Relaxed crystal structures

Gd2SBr2 (R-3m), relaxed in r2SCAN+rVV10:
{"group": "R-3m", "cell": {"a": 3.858, "c": 30.803}, "sites": [["S", "3a", 0, 0, 0], ["Gd", "6c", 0, 0, 0.387], ["Br", "6c", 0, 0, 0.1156]]}

Gd2NBr2 (R-3m), relaxed in r2SCAN+rVV10:
{"group": "R-3m", "cell": {"a": 3.651, "c": 29.707}, "sites": [["N", "3a", 0, 0, 0], ["Gd", "6c", 0, 0, 0.3782], ["Br", "6c", 0, 0, 0.1125]]}

Gd2NBr2 (P3m1), relaxed in r2SCAN+rVV10:
{"group": "P3m1", "cell": {"a": 3.689, "c": 9.784}, "sites": [["N", "1a", 0, 0, 0], ["Gd", "1b", "1/3", "2/3", 0.1511], ["Gd", "1c", "2/3", "1/3", 0.8818], ["Br", "1a", 0, 0, 0.3526], ["Br", "1b", "1/3", "2/3", 0.6797]]}

Gd2PBr2 (P3m1), relaxed in r2SCAN+rVV10:
{"group": "P3m1", "cell": {"a": 3.988, "c": 10.018}, "sites": [["P", "1a", 0, 0, 0], ["Gd", "1b", "1/3", "2/3", 0.1637], ["Gd", "1c", "2/3", "1/3", 0.8475], ["Br", "1a", 0, 0, 0.3527], ["Br", "1b", "1/3", "2/3", 0.6643]]}
